Relaxed structures: Fd-3m La2Sn2O7(100) on I4/mcm Ba3SiO5(001)

1 cell of La2Sn2O7(100) on 1 of Ba3SiO5(001), with [011] along [100]; the film is strained by −4.2% and −4.2% in the plane and +3.9% along its normal. The learned potential PET-MAD placed the film on the substrate, for up to three pairs of terminations. DFT then relaxed up to 6 Å on each side of the interface, with the rest of the substrate held and the rest of the film rigid, and the same atoms of each slab alone.

The strained slab of Fd-3m La2Sn2O7(100) alone (14 La, 49 O and 14 Sn atoms), relaxed in r2SCAN+rVV10:
77
Lattice="7.2517 0 0 0 7.2517 0 0 0 35.84" pbc="T T F"
O 5.78 6.86 7.076
La 5.663 1.635 8.325
Sn 6.065 5.597 8.488
O 5.084 4.01 9.135
O 0.558 5.156 9.226
O 0.312 1.911 9.347
O 5.913 7.047 9.83
O 3.049 6.47 9.903
O 4.172 1.879 10.228
La 1.064 7.219 10.646
La 0.926 3.53 10.89
Sn 4.381 0.014 11.139
Sn 4.511 3.651 11.095
O 4.563 5.416 12.019
O 6.099 3.308 12.225
O 0.856 5.459 12.217
O 2.948 3.359 12.319
O 2.925 0.336 12.485
O 5.875 0.386 12.465
O 0.863 1.879 12.875
La 6.349 5.545 13.723
Sn 2.646 1.865 13.788
Sn 6.317 1.867 13.76
La 2.619 5.502 13.755
O 4.484 1.875 14.651
O 2.34 0.385 15.137
O 6.62 0.396 15.147
O 2.35 3.359 15.146
O 6.628 3.37 15.135
O 4.484 5.503 15.143
O 0.858 5.502 15.634
Sn 0.858 0.064 16.532
La 4.486 0.063 16.532
Sn 0.857 3.69 16.532
La 4.482 3.689 16.532
O 0.857 1.877 17.43
O 4.484 1.876 17.921
O 2.338 4.01 17.928
O 6.617 4.021 17.916
O 2.351 6.985 17.916
O 6.628 6.995 17.928
O 4.484 5.504 18.412
La 2.671 1.877 19.311
La 6.296 1.878 19.311
Sn 2.671 5.503 19.311
Sn 6.297 5.502 19.311
O 0.858 5.501 20.211
O 0.858 1.877 20.702
O 2.994 4.022 20.707
O 5.965 4.011 20.696
O 3.002 6.996 20.694
O 5.976 6.985 20.706
O 4.484 1.876 21.194
La 0.862 0.006 22.087
Sn 4.472 0.039 22.055
La 0.906 3.745 22.128
Sn 4.475 3.708 22.082
O 4.481 5.507 22.966
O 2.941 0.319 23.356
O 2.992 3.255 23.366
O 5.964 0.342 23.519
O 5.915 3.494 23.623
O 0.812 5.506 23.629
O 0.77 1.951 23.828
Sn 2.621 1.774 24.706
Sn 6.254 1.9 24.748
La 6.117 5.575 24.95
La 2.569 5.716 25.209
O 4.481 1.564 25.621
O 1.844 0.443 25.952
O 2.415 3.315 26.01
O 4.519 4.949 26.509
O 0.496 5.201 26.61
O 6.612 2.465 26.712
Sn 0.952 3.45 27.343
La 4.252 3.068 27.526
O 2.217 3.161 28.76

The interface (24 Ba, 14 La, 89 O, 8 Si and 14 Sn atoms), relaxed in r2SCAN+rVV10:
149
Lattice="7.2517 0 0 0 7.2517 0 0 0 56" pbc="T T F"
Ba 6.087 1.927 7.12
Ba 1.157 5.317 7.117
O 7.238 7.24 7.057
O 0.989 2.771 8.733
O 6.267 4.454 8.717
O 4.512 1.065 8.825
O 2.743 6.19 8.811
Si 0.001 3.621 9.718
Si 3.626 7.249 9.696
Ba 0.002 0.002 9.841
Ba 3.626 3.628 9.79
O 2.65 0.859 10.728
O 6.375 2.658 10.729
O 0.876 4.599 10.716
O 4.601 6.378 10.722
O 0 0 12.53
Ba 4.944 1.318 12.53
Ba 1.318 2.308 12.53
O 3.626 3.626 12.53
Ba 5.934 4.944 12.53
Ba 2.308 5.934 12.53
O 2.697 0.929 14.357
O 6.323 2.697 14.357
O 0.929 4.555 14.357
O 4.555 6.323 14.357
Ba 0 0 15.341
Si 3.626 0 15.341
Si 0 3.626 15.341
Ba 3.626 3.626 15.341
O 4.555 0.929 16.324
O 0.929 2.697 16.324
O 6.323 4.555 16.324
O 2.697 6.323 16.324
O 0 0 18.151
Ba 2.308 1.318 18.151
Ba 5.934 2.308 18.151
O 3.626 3.626 18.151
Ba 1.318 4.944 18.151
Ba 4.944 5.934 18.151
O 4.555 0.929 19.977
O 0.929 2.697 19.977
O 6.323 4.555 19.977
O 2.697 6.323 19.977
Ba 0 0 20.961
Si 3.626 0 20.961
Si 0 3.626 20.961
Ba 3.626 3.626 20.961
O 2.697 0.929 21.945
O 6.323 2.697 21.945
O 0.929 4.555 21.945
O 4.555 6.323 21.945
O 3.596 3.665 23.685
O 0.048 7.218 23.745
Ba 4.94 1.313 23.763
Ba 1.302 2.314 23.784
Ba 5.941 4.951 23.785
Ba 2.323 5.947 23.779
O 6.307 2.721 25.407
O 4.636 6.47 25.631
O 2.677 0.939 25.67
O 0.914 4.479 25.812
Ba 3.595 3.698 26.465
Si 7.097 3.51 26.622
Ba 0.124 7.177 26.56
Si 3.695 0.101 26.655
O 6.02 4.339 27.522
O 4.58 1.109 27.606
O 0.506 2.411 27.631
O 2.866 6.348 27.645
O 3.424 3.935 28.963
O 0.575 6.489 29.143
Ba 5.336 6.19 29.374
La 5.578 2.574 29.452
Sn 2.096 5.329 29.484
Ba 1.963 1.596 29.611
O 1.548 4.064 30.929
O 5.563 4.222 30.903
O 3.135 6.361 30.875
O 7.145 1.794 31.109
O 3.957 1.885 31.134
O 5.58 6.878 31.864
La 3.636 4.023 32.306
Sn 3.773 0.354 32.467
La 7.145 3.971 32.542
Sn 7.175 0.469 32.627
O 1.845 0.498 33.118
O 1.865 3.984 33.817
O 4.008 1.825 33.898
O 3.887 6.151 33.914
O 6.96 1.918 33.975
O 7.062 6.168 33.988
O 5.392 4.029 34.395
La 1.885 2.201 35.254
Sn 5.44 2.224 35.321
La 1.855 5.775 35.291
Sn 5.445 5.833 35.283
O 5.449 0.388 36.181
O 1.825 0.388 36.672
O 3.97 2.523 36.677
O 6.944 2.531 36.664
O 3.959 5.495 36.666
O 6.933 5.505 36.676
O 1.824 4.013 37.164
La 0.012 0.385 38.061
La 3.637 0.389 38.062
Sn 0.012 4.012 38.061
Sn 3.638 4.013 38.062
O 5.451 4.012 38.959
O 0.343 2.521 39.446
O 3.307 5.506 39.446
O 5.45 0.388 39.45
O 3.317 2.531 39.458
O 0.332 5.493 39.458
O 1.826 0.387 39.942
Sn 1.824 2.201 40.841
La 5.452 2.2 40.841
Sn 1.825 5.826 40.841
La 5.451 5.826 40.841
O 1.824 4.013 41.74
O 0.333 1.869 42.226
O 3.307 1.879 42.235
O 5.451 4.013 42.232
O 0.344 6.149 42.236
O 3.318 6.157 42.224
O 5.45 0.387 42.723
Sn 0.036 0.386 43.623
Sn 3.624 0.389 43.639
La 0.059 4.012 43.677
La 3.589 4.014 43.682
O 1.827 0.389 44.543
O 3.949 1.92 44.95
O 6.946 1.904 44.925
O 3.945 6.107 44.947
O 6.947 6.124 44.931
O 1.818 4.012 45.173
O 5.46 4.015 45.413
Sn 5.463 2.22 46.291
Sn 5.455 5.812 46.291
La 1.809 2.163 46.667
La 1.796 5.853 46.667
O 5.279 0.391 47.011
O 6.917 2.339 47.684
O 4.044 2.53 47.748
O 6.905 5.683 47.691
O 4.038 5.516 47.753
O 1.542 0.381 48.137
O 1.74 4.012 48.36
La 6.733 0.381 48.827
Sn 3.597 4.02 48.953

The strained slab of Fd-3m La2Sn2O7(100) alone (14 La, 49 O and 14 Sn atoms), relaxed in r2SCAN+rVV10:
77
Lattice="7.2517 0 0 0 7.2517 0 0 0 33.6" pbc="T T F"
O 0.569 0.729 6.735
La 5.857 1.551 7.814
Sn 1.736 0.341 8.229
O 3.236 1.652 8.844
O 5.523 3.521 8.837
O 3.144 6.247 8.994
O 0.525 1.806 9.258
O 0.529 6.255 9.252
O 5.506 0.384 9.764
La 3.716 4.052 10.18
La 7.18 4.095 10.336
Sn 3.671 0.378 10.5
Sn 0.019 0.385 10.691
O 1.884 0.395 11.492
O 1.876 4.014 11.581
O 3.986 1.943 11.762
O 3.997 6.088 11.777
O 6.984 1.938 11.918
O 6.984 6.097 11.931
O 5.446 4.022 12.239
Sn 5.446 2.23 13.209
La 1.858 2.252 13.174
La 1.863 5.78 13.189
Sn 5.444 5.804 13.226
O 5.45 0.392 14.091
O 1.826 0.392 14.582
O 3.97 2.528 14.587
O 6.945 2.536 14.574
O 3.959 5.499 14.576
O 6.934 5.51 14.586
O 1.825 4.018 15.074
La 0.012 0.39 15.971
La 3.638 0.394 15.972
Sn 0.012 4.017 15.971
Sn 3.638 4.018 15.972
O 5.452 4.017 16.87
O 5.451 0.393 17.361
O 0.344 2.525 17.356
O 3.318 2.536 17.368
O 0.333 5.498 17.368
O 3.308 5.511 17.356
O 1.827 0.392 17.852
Sn 1.825 2.205 18.751
La 5.453 2.204 18.751
Sn 1.826 5.831 18.751
La 5.451 5.831 18.751
O 1.824 4.018 19.651
O 0.333 1.873 20.136
O 3.308 1.884 20.145
O 5.452 4.018 20.142
O 0.344 6.154 20.147
O 3.319 6.162 20.134
O 5.451 0.392 20.634
Sn 0.037 0.391 21.533
Sn 3.624 0.394 21.549
La 0.059 4.017 21.588
La 3.59 4.019 21.592
O 1.828 0.393 22.454
O 6.947 1.909 22.835
O 6.947 6.129 22.842
O 3.95 1.925 22.86
O 3.946 6.112 22.857
O 1.819 4.016 23.084
O 5.46 4.02 23.323
Sn 5.464 2.225 24.201
Sn 5.456 5.817 24.201
La 1.809 2.167 24.577
La 1.797 5.857 24.577
O 5.28 0.396 24.921
O 6.917 2.344 25.594
O 6.905 5.688 25.601
O 4.045 2.535 25.659
O 4.038 5.52 25.663
O 1.542 0.386 26.047
O 1.741 4.016 26.27
La 6.734 0.386 26.737
Sn 3.597 4.025 26.863

The interface (24 Ba, 14 La, 89 O, 8 Si and 14 Sn atoms), relaxed in r2SCAN+rVV10:
149
Lattice="7.2517 0 0 0 7.2517 0 0 0 57.6" pbc="T T F"
O 7.238 7.24 6.821
Ba 6.087 1.927 6.885
Ba 1.157 5.317 6.881
O 0.989 2.771 8.497
O 6.267 4.454 8.481
O 4.512 1.065 8.589
O 2.743 6.19 8.575
Si 0.001 3.621 9.482
Si 3.626 7.249 9.46
Ba 0.002 0.002 9.606
Ba 3.626 3.628 9.554
O 2.65 0.859 10.492
O 6.375 2.658 10.493
O 0.876 4.599 10.481
O 4.601 6.378 10.486
O 0 0 12.295
Ba 4.944 1.318 12.295
Ba 1.318 2.308 12.295
O 3.626 3.626 12.295
Ba 5.934 4.944 12.295
Ba 2.308 5.934 12.295
O 2.697 0.929 14.121
O 6.323 2.697 14.121
O 0.929 4.555 14.121
O 4.555 6.323 14.121
Ba 0 0 15.105
Si 3.626 0 15.105
Si 0 3.626 15.105
Ba 3.626 3.626 15.105
O 4.555 0.929 16.089
O 0.929 2.697 16.089
O 6.323 4.555 16.089
O 2.697 6.323 16.089
O 0 0 17.915
Ba 2.308 1.318 17.915
Ba 5.934 2.308 17.915
O 3.626 3.626 17.915
Ba 1.318 4.944 17.915
Ba 4.944 5.934 17.915
O 4.555 0.929 19.742
O 0.929 2.697 19.742
O 6.323 4.555 19.742
O 2.697 6.323 19.742
Ba 0 0 20.725
Si 3.626 0 20.725
Si 0 3.626 20.725
Ba 3.626 3.626 20.725
O 2.697 0.929 21.709
O 6.323 2.697 21.709
O 0.929 4.555 21.709
O 4.555 6.323 21.709
O 7.223 7.191 23.423
Ba 1.309 2.253 23.504
O 3.653 3.671 23.547
Ba 5.923 4.978 23.517
Ba 2.254 5.972 23.524
Ba 4.966 1.316 23.58
O 0.844 4.429 25.176
O 4.408 6.459 25.401
O 2.782 1.257 25.515
O 6.669 2.223 25.483
Si 0.014 3.527 26.247
Ba 3.467 3.829 26.196
Si 3.478 0.103 26.425
Ba 6.913 7.013 26.681
O 6.005 4.342 26.886
O 2.356 6.393 27.16
O 0.956 3.197 27.557
O 4.358 0.709 27.678
O 4.036 3.654 28.963
O 7.198 1.079 29.116
Ba 2.393 1.886 29.135
La 6.205 3.322 29.108
O 6.11 5.664 29.404
Ba 3.521 5.927 29.361
Sn 6.936 7.003 30.516
O 1.583 6.981 31.313
O 1.429 3.263 31.598
O 6.237 1.257 31.717
O 6.556 5.705 32.112
O 4.556 3.409 32.284
La 1.446 5.074 32.9
La 1.189 1.548 32.963
Sn 4.905 1.614 33.127
Sn 5.033 5.093 33.205
O 4.186 6.944 33.268
O 6.342 1.726 34.538
O 3.423 1.815 34.494
O 1.292 6.923 34.463
O 3.498 4.827 34.563
O 6.383 4.86 34.643
O 1.282 3.285 34.977
La 3.134 6.94 35.783
Sn 3.1 3.302 35.895
Sn 6.75 3.286 35.906
La 6.877 6.904 35.979
O 4.938 3.289 36.787
O 2.794 1.799 37.272
O 7.074 1.81 37.283
O 2.804 4.773 37.281
O 7.082 4.784 37.27
O 4.939 6.917 37.278
O 1.312 6.916 37.77
Sn 1.313 1.478 38.668
La 4.94 1.477 38.667
Sn 1.311 5.104 38.667
La 4.936 5.103 38.667
O 1.311 3.291 39.565
O 2.805 1.147 40.051
O 7.082 1.157 40.064
O 4.939 3.29 40.056
O 2.792 5.424 40.064
O 7.072 5.435 40.052
O 4.938 6.918 40.548
La 3.125 3.291 41.447
La 6.751 3.292 41.446
Sn 3.126 6.917 41.447
Sn 6.752 6.916 41.447
O 1.312 6.915 42.346
O 6.43 1.147 42.841
O 3.456 1.158 42.83
O 1.313 3.291 42.837
O 3.448 5.436 42.842
O 6.42 5.425 42.832
O 4.938 3.29 43.329
Sn 4.94 1.466 44.225
La 1.311 5.141 44.221
Sn 4.937 5.138 44.185
La 1.313 1.441 44.261
O 4.938 6.922 45.092
O 6.434 4.807 45.549
O 3.441 4.808 45.552
O 1.314 6.892 45.641
O 3.452 1.782 45.655
O 6.427 1.781 45.657
O 1.314 3.136 46.181
Sn 3.2 3.362 46.893
Sn 6.679 3.362 46.893
La 3.164 6.871 47.157
La 6.715 6.875 47.16
O 4.94 2.983 47.876
O 2.735 4.639 48.315
O 7.143 4.646 48.311
O 4.938 6.59 48.473
O 1.314 7.095 48.575
Sn 1.314 5.428 49.783
La 4.939 4.844 49.975
O 2.933 5.379 50.863
O 6.946 5.37 50.859

The strained slab of Fd-3m La2Sn2O7(100) alone (14 La, 49 O and 14 Sn atoms), relaxed in r2SCAN+rVV10:
77
Lattice="7.2517 0 0 0 7.2517 0 0 0 35.84" pbc="T T F"
O 7.006 1.255 7.127
O 7.004 5.261 7.126
La 6.455 3.258 8.013
Sn 7.055 6.884 8.191
O 1.461 6.883 9.4
O 0.971 3.257 9.508
O 6.251 1.049 9.655
O 6.252 5.466 9.655
O 4.626 3.257 10.11
La 1.24 1.477 10.821
La 1.239 5.039 10.821
Sn 4.979 1.512 11.078
Sn 4.979 5.003 11.078
O 4.727 6.883 11.788
O 3.396 1.769 12.315
O 3.396 4.744 12.316
O 1.253 6.883 12.332
O 6.421 1.765 12.421
O 6.421 4.751 12.42
O 1.286 3.257 12.885
Sn 3.083 3.255 13.749
La 3.063 6.881 13.71
Sn 6.755 3.259 13.792
La 6.76 6.885 13.764
O 4.907 3.256 14.648
O 2.762 1.765 15.134
O 7.043 1.776 15.145
O 2.773 4.739 15.143
O 7.05 4.75 15.132
O 4.907 6.883 15.14
O 1.281 6.882 15.631
Sn 1.281 1.444 16.529
La 4.908 1.443 16.529
Sn 1.28 5.07 16.529
La 4.904 5.07 16.529
O 1.28 3.258 17.427
O 2.773 1.113 17.913
O 7.051 1.124 17.925
O 4.907 3.256 17.918
O 2.761 5.39 17.925
O 7.04 5.401 17.914
O 4.907 6.884 18.41
La 3.093 3.257 19.309
La 6.719 3.259 19.308
Sn 3.094 6.883 19.308
Sn 6.72 6.883 19.309
O 1.281 6.882 20.208
O 3.424 1.125 20.692
O 6.399 1.113 20.703
O 1.281 3.257 20.699
O 3.417 5.402 20.704
O 6.388 5.391 20.694
O 4.907 3.256 21.191
Sn 4.906 5.105 22.047
La 1.282 1.407 22.123
Sn 4.908 1.433 22.087
La 1.279 5.107 22.083
O 4.907 6.888 22.954
O 3.41 4.775 23.413
O 6.403 4.773 23.411
O 3.42 1.748 23.517
O 6.395 1.747 23.519
O 1.282 6.858 23.503
O 1.282 3.102 24.043
Sn 3.169 3.329 24.755
Sn 6.648 3.329 24.755
La 3.132 6.837 25.019
La 6.683 6.841 25.022
O 4.909 2.949 25.738
O 2.704 4.606 26.177
O 7.111 4.612 26.172
O 4.906 6.556 26.335
O 1.282 7.061 26.437
Sn 1.283 5.394 27.645
La 4.907 4.81 27.837
O 2.902 5.346 28.725
O 6.914 5.336 28.721
